Relaxed crystal structures

GeVO4 (Cmcm), relaxed in HSE06:
{"group": "Cmcm", "cell": {"a": 5.459, "b": 8.084, "c": 6.16}, "sites": [["V", "4a", 0, 0, 0], ["Ge", "4c", 0, 0.3508, 0.25], ["O", "8f", 0, 0.22, 0.0266], ["O", "8g", 0.2619, 0.4786, 0.25]]}

VAsO4 (Cmcm), relaxed in HSE06:
{"group": "Cmcm", "cell": {"a": 5.445, "b": 8.094, "c": 6.328}, "sites": [["V", "4a", 0, 0, 0], ["As", "4c", 0, 0.3488, 0.25], ["O", "8f", 0, 0.236, 0.0303], ["O", "8g", 0.2537, 0.4736, 0.25]]}

MgTiV2O8 (C2/m), relaxed in HSE06:
{"group": "C2/m", "cell": {"a": 8.349, "b": 5.585, "c": 6.242, "beta": 91.55}, "sites": [["Mg", "2a", 0, 0, 0], ["Ti", "2c", 0, 0, 0.5], ["V", "4i", 0.3553, 0, 0.258], ["O", "4i", 0.2467, 0, 0.0409], ["O", "4i", 0.2282, 0, 0.461], ["O", "8j", 0.4728, 0.2632, 0.2684]]}

ZnTiV2O8 (C2/m), relaxed in HSE06:
{"group": "C2/m", "cell": {"a": 8.356, "b": 5.593, "c": 6.297, "beta": 92.25}, "sites": [["Zn", "2a", 0, 0, 0], ["Ti", "2c", 0, 0, 0.5], ["V", "4i", 0.3527, 0, 0.2595], ["O", "4i", 0.242, 0, 0.0428], ["O", "4i", 0.2275, 0, 0.4601], ["O", "8j", 0.4706, 0.2616, 0.2721]]}

MgGeV2O8 (C2/m), relaxed in HSE06:
{"group": "C2/m", "cell": {"a": 8.26, "b": 5.527, "c": 6.154, "beta": 91.4}, "sites": [["Mg", "2a", 0, 0, 0], ["Ge", "2c", 0, 0, 0.5], ["V", "4i", 0.3556, 0, 0.2651], ["O", "4i", 0.2507, 0, 0.0421], ["O", "4i", 0.2252, 0, 0.4673], ["O", "8j", 0.4753, 0.2674, 0.2747]]}

MgGeV2O8 (P1), relaxed in HSE06:
{"group": "P1", "cell": {"a": 6.609, "b": 8.031, "c": 9.252, "alpha": 96.74, "beta": 106.2, "gamma": 101.65}, "sites": [["Mg", "1a", 0.037, 0.1932, 0.4927], ["Ge", "1a", 0.9698, 0.7995, 0.517], ["Ge", "1a", 0.2596, 0.7993, 0.1065], ["Mg", "1a", 0.7591, 0.1897, 0.928], ["Ge", "1a", 0.4691, 0.3749, 0.7169], ["Mg", "1a", 0.539, 0.5948, 0.2915], ["V", "1a", 0.013, 0.4983, 0.7654], ["V", "1a", 1.0042, 0.5036, 0.2522], ["V", "1a", 0.2082, 0.0845, 0.8551], ["V", "1a", 0.8129, 0.89, 0.1728], ["V", "1a", 0.4818, 0.187, 0.3784], ["V", "1a", 0.5187, 0.7833, 0.6344], ["O", "1a", 0.0648, 0.1833, 0.932], ["O", "1a", 0.9677, 0.798, 0.0839], ["O", "1a", 0.0728, 0.3609, 0.3532], ["O", "1a", 0.9654, 0.6434, 0.6559], ["O", "1a", 0.0579, -0.0019, 0.6641], ["O", "1a", 0.9513, 0.9517, 0.3732], ["O", "1a", 0.163, 0.3723, 0.6945], ["O", "1a", 0.8623, 0.6264, 0.3456], ["O", "1a", 0.1606, 0.6039, 0.9383], ["O", "1a", 0.8382, 0.4071, 0.086], ["O", "1a", 0.2442, 0.6369, 0.2341], ["O", "1a", 0.7629, 0.3723, 0.7689], ["O", "1a", 0.2595, 0.7874, 0.542], ["O", "1a", 0.7338, 0.196, 0.4662], ["O", "1a", 0.282, 0.9338, 0.955], ["O", "1a", 0.7779, 0.0605, 0.1062], ["O", "1a", 0.3708, 0.2325, 0.5367], ["O", "1a", 0.6633, 0.7684, 0.5015], ["O", "1a", 0.3559, -0.0102, 0.2599], ["O", "1a", 0.6347, 0.9547, 0.7643], ["O", "1a", 0.4512, 0.2362, 0.8565], ["O", "1a", 0.5487, 0.7621, 0.1392], ["O", "1a", 0.4736, 0.3457, 0.2823], ["O", "1a", 0.5215, 0.6006, 0.722]]}

MgGeV2O8 (P-4), relaxed in HSE06:
{"group": "P-4", "cell": {"a": 5.51, "c": 8.203}, "sites": [["Mg", "1a", 0, 0, 0], ["Ge", "1d", 0.5, 0.5, 0.5], ["V", "2g", 0, 0.5, 0.261], ["O", "4h", 0.0688, 0.2688, 0.1455], ["O", "4h", 0.2508, 0.5821, 0.3826]]}

MgGeV2O8 (C2/m), relaxed in HSE06:
{"group": "C2/m", "cell": {"a": 9.627, "b": 9.027, "c": 6.768, "beta": 106.97}, "sites": [["Mg", "4g", 0, 0.6842, 0], ["Ge", "4i", 0.2987, 0, 0.64], ["V", "4h", 0, 0.7556, 0.5], ["V", "4i", 0.23, 0, 0.1018], ["O", "8j", 0.5482, 0.1497, 0.3144], ["O", "4i", 0.3521, 0, 0.9318], ["O", "8j", 0.6374, 0.351, 1.0275], ["O", "4i", 0.2898, 0, 0.3709], ["O", "8j", 0.6474, 0.3569, 0.6102]]}
